Relaxed surfaces of MoWO6 (P3)

Miller indices refer to the conventional cell with roughly a = 7.4 Å, c = 7.7 Å. A slab's termination, or an adsorbate's site, needn't be the most stable one. Unless it was free, the lattice is the bulk crystal's, which may come from another functional.

A (10-10) slab (6 Mo, 36 O and 6 W atoms), relaxed in r2SCAN with the first 19 atoms held:
48
Lattice="7.3691 0 0 0 7.6274 0 0 0 27.5694" pbc="T T F"
O 3.657 3.964 11.468
Mo 2.012 0.19 11.697
W 5.44 4 11.751
O 5.711 5.743 11.803
O 1.629 5.743 11.853
O 2.059 1.915 12.036
O 5.338 1.915 12.084
W 1.719 4 12.114
Mo 5.655 0.19 12.212
O 0.025 0.164 12.438
O 7.337 3.656 12.422
O 2.366 3.964 13.799
O 5.03 3.964 13.752
O 2.312 7.468 13.761
O 5.024 7.468 13.818
O 3.656 1.915 14.899
Mo 3.387 0.19 15.11
W 3.894 4 15.155
O 3.713 5.743 15.363
O 0.748 3.899 7.35
O 6.421 7.469 7.416
O 7.315 1.908 8.875
Mo 7.02 0.129 8.952
W 0.25 3.942 8.972
O 0.041 5.74 9.185
O 1.448 0.118 10.018
O 5.925 3.699 10.017
O 5.7 0.094 10.125
O 1.617 3.666 10.11
O 3.695 7.436 11.529
O 5.145 0.142 16.417
O 2.2 3.67 16.393
O 2.37 0.134 16.521
O 4.932 3.649 16.558
Mo 5.544 0.09 18.087
W 1.822 3.849 18.093
O 7.328 7.53 18.134
O 7.319 3.698 18.19
O 1.803 5.615 18.348
O 5.454 5.7 18.446
O 5.486 1.795 18.58
O 1.758 1.878 18.646
W 5.469 3.906 18.739
Mo 1.898 0.075 18.802
O 3.53 3.699 18.832
O 3.721 7.532 18.859
O 5.727 3.856 20.408
O 1.514 7.457 20.405

A (10-10) slab (6 Mo, 36 O and 6 W atoms), relaxed in r2SCAN with the first 20 atoms held:
48
Lattice="7.3691 0 0 0 7.6274 0 0 0 26.1981" pbc="T T F"
O 7.341 1.915 10.828
Mo 7.071 0.19 11.039
W 0.21 4 11.084
O 0.029 5.743 11.292
O 1.338 0.164 12.389
O 6.006 0.164 12.432
O 1.352 3.656 12.446
O 6.049 3.656 12.391
O 3.657 3.964 13.779
O 3.717 7.468 13.752
Mo 2.012 0.19 14.008
W 5.44 4 14.062
O 5.711 5.743 14.114
O 1.629 5.743 14.164
O 2.059 1.915 14.347
O 5.338 1.915 14.395
W 1.719 4 14.425
Mo 5.655 0.19 14.523
O 0.025 0.164 14.749
O 7.337 3.656 14.733
O 7.162 0.047 7.055
O 7.221 3.852 7.216
O 1.758 5.665 7.269
O 3.615 0.061 7.427
O 1.736 2.03 7.376
Mo 1.662 0.03 7.689
Mo 5.453 0.042 7.829
O 3.63 3.839 7.815
W 1.755 3.865 7.777
O 5.422 5.713 7.76
O 5.468 1.999 7.914
W 5.561 3.87 8.043
O 1.352 7.571 9.355
O 1.405 3.952 9.546
O 5.853 7.587 9.614
O 6.033 3.979 9.749
O 5.155 3.94 16.044
O 2.28 7.506 16.018
O 2.311 3.959 16.096
O 5.026 7.466 16.099
O 3.534 1.964 17.383
W 4.01 3.717 17.408
Mo 3.186 7.448 17.553
O 3.461 5.623 17.698
O 2.047 0.111 18.736
O 4.977 0.264 18.676
O 4.986 3.751 18.799
O 4.907 7.297 19.772

A (11-21) slab (12 Mo, 72 O and 12 W atoms), relaxed in r2SCAN with the first 35 atoms held:
96
Lattice="10.6057 0 0 -2.9254 10.1942 0 0 0 27.8347" pbc="T T F"
Mo 3.888 0.758 11.395
Mo 8.024 6.278 11.358
O 6.869 4.53 11.685
O 4.982 2.518 11.818
O 2.357 2.107 11.953
O 7.627 1.951 12.126
O 6.305 7.061 12.311
O 5.962 9.759 12.472
O -0.274 1.938 12.611
Mo 6.419 3.124 12.633
W 1.292 3.236 12.792
W 4.926 8.034 12.825
O 8.745 6.017 12.935
O 4.075 0.297 13.083
O 2.504 4.433 13.39
O 3.885 6.726 13.523
O 3.592 9.457 13.64
O 5.193 4.365 13.829
O -0.137 4.214 14.005
O 7.781 3.788 14.117
O 5.959 1.853 14.26
O 1.55 2.233 14.553
Mo 5.464 0.216 14.676
Mo 9.008 4.891 14.713
O 5.742 8.26 14.683
W 3.877 5.096 14.751
O 1.383 8.663 15.003
O -0.503 6.65 15.136
O 7.477 6.24 15.271
O 2.141 6.084 15.443
O 3.745 0.999 15.628
O 3.402 3.697 15.789
O 4.846 6.071 15.929
Mo 0.934 7.257 15.951
O 3.26 10.15 16.253
O 3.164 2.349 6.782
O 5.83 5.866 7.172
O 6.25 0.356 8.086
O 1.683 0.34 8.172
Mo 2.405 1.993 8.232
O 0.882 3.056 8.508
O 4.834 8.291 8.472
O 7.454 8.605 8.453
O 0.853 5.543 8.75
Mo 5.362 6.48 8.671
O -0.515 8.066 8.767
O 2.356 8.195 9.026
O 4.003 5.591 9.182
W 0.923 7.23 9.447
W 3.81 9.561 9.377
O 3.565 1.985 9.54
Mo -1.975 9.227 9.455
W -0.152 4.084 9.722
O 6.76 6.284 9.841
O 8.082 0.419 10.052
O -1.403 5.381 10.097
O 9.444 2.713 10.194
O 0.043 0.314 10.477
O 5.373 0.101 10.64
O -0.245 9.899 10.719
O -2.066 7.955 10.888
O 0.796 7.14 11.138
O 0.821 4.223 11.185
O 4.198 8.338 11.186
W 9.227 0.999 11.52
W 2.327 1.946 16.241
W 6.387 7.356 16.177
O 9.174 4.405 16.341
O 7.714 8.527 16.712
O 1.387 0.603 16.893
O 1.101 3.3 16.937
O -0.236 8.435 17.193
O 5.093 8.313 17.277
O 2.362 7.907 17.392
O 0.574 5.913 17.518
O 6.684 6.284 17.776
O 3.268 2.203 18.004
W -1.682 8.954 18.138
Mo 0.22 4.309 18.239
Mo 3.604 8.897 18.194
O 9.711 2.573 18.405
O 7.609 0.44 18.511
O 5.123 0.035 18.825
O 7.449 9.991 18.953
O 6.734 3.812 19.116
O -1.991 7.529 19.055
Mo 9.12 1.084 19.204
O -1.344 4.965 19.187
W 7.46 5.383 19.199
W 3.699 0.992 19.287
O -0.619 10.005 19.415
O 1.282 4.152 19.515
O 3.814 8.154 19.676
O 6.94 5.982 20.732
O 3.955 1.76 20.775
O 8.937 1.357 20.85

A (11-20) slab (9 Mo, 54 O and 9 W atoms), relaxed in r2SCAN with the first 24 atoms held:
72
Lattice="7.6274 0 0 0 12.7636 0 0 0 27.1775" pbc="T T F"
O 0.164 1.326 12.424
O 3.656 1.383 12.438
O 3.964 11.382 12.432
O 7.468 11.448 12.426
O 5.743 3.101 12.716
O 1.915 9.714 12.74
W 4 3.362 12.806
W 4 9.381 12.842
Mo 0.19 2.945 13.098
O 1.915 3.284 13.146
O 5.743 9.433 13.113
Mo 0.19 9.842 13.057
O 7.468 5.009 13.399
O 0.164 7.751 13.408
O 3.964 5.047 13.452
O 3.656 7.71 13.451
Mo 0.19 6.358 14.473
O 3.964 2.716 14.743
O 1.915 6.147 14.743
O 3.656 10.052 14.739
O 7.468 2.689 14.804
O 5.743 6.611 14.799
O 0.164 10.068 14.796
W 4 6.403 14.981
O 3.826 2.951 7.456
O 3.613 9.457 7.709
O 0.148 8.153 8.502
O 7.486 5.114 8.763
W 3.894 2.961 9.154
O 1.9 3.408 9.18
O 5.718 3.211 9.348
O 5.757 9.694 9.309
W 3.96 9.878 9.319
Mo 0.102 3.632 9.497
Mo 0.155 9.419 9.596
O 7.544 11.491 9.601
O 3.888 11.649 9.623
O 3.687 1.295 9.702
O 0.109 1.438 9.687
O 1.927 9.779 9.712
Mo 0.184 0.052 10.748
O 5.74 0.215 11.112
O 3.687 3.768 11.078
O 3.946 8.934 11.078
O 1.91 12.617 11.054
O 0.114 3.91 11.211
O 7.466 8.828 11.224
W 3.993 0.023 11.287
O 3.92 5.014 16.14
O 7.517 5.068 16.144
O 0.125 7.698 16.13
O 3.674 7.76 16.139
W 3.91 2.979 16.479
W 3.873 9.787 16.469
O 5.61 9.463 16.673
O 2.004 3.38 16.787
O 5.617 3.2 16.931
Mo 0.148 3.515 16.924
Mo 0.182 9.258 16.932
O 0.042 1.43 17.013
O 7.556 11.333 17.018
O 2.014 9.495 17.051
O 3.683 1.351 17.209
O 3.818 11.42 17.207
Mo 7.591 0.003 18.028
O 7.453 8.936 18.532
O 0.007 3.822 18.559
W 4.011 0.026 18.9
O 5.947 0.059 18.884
O 1.44 12.724 18.91
O 3.701 1.361 19.909
O 3.731 11.445 19.904
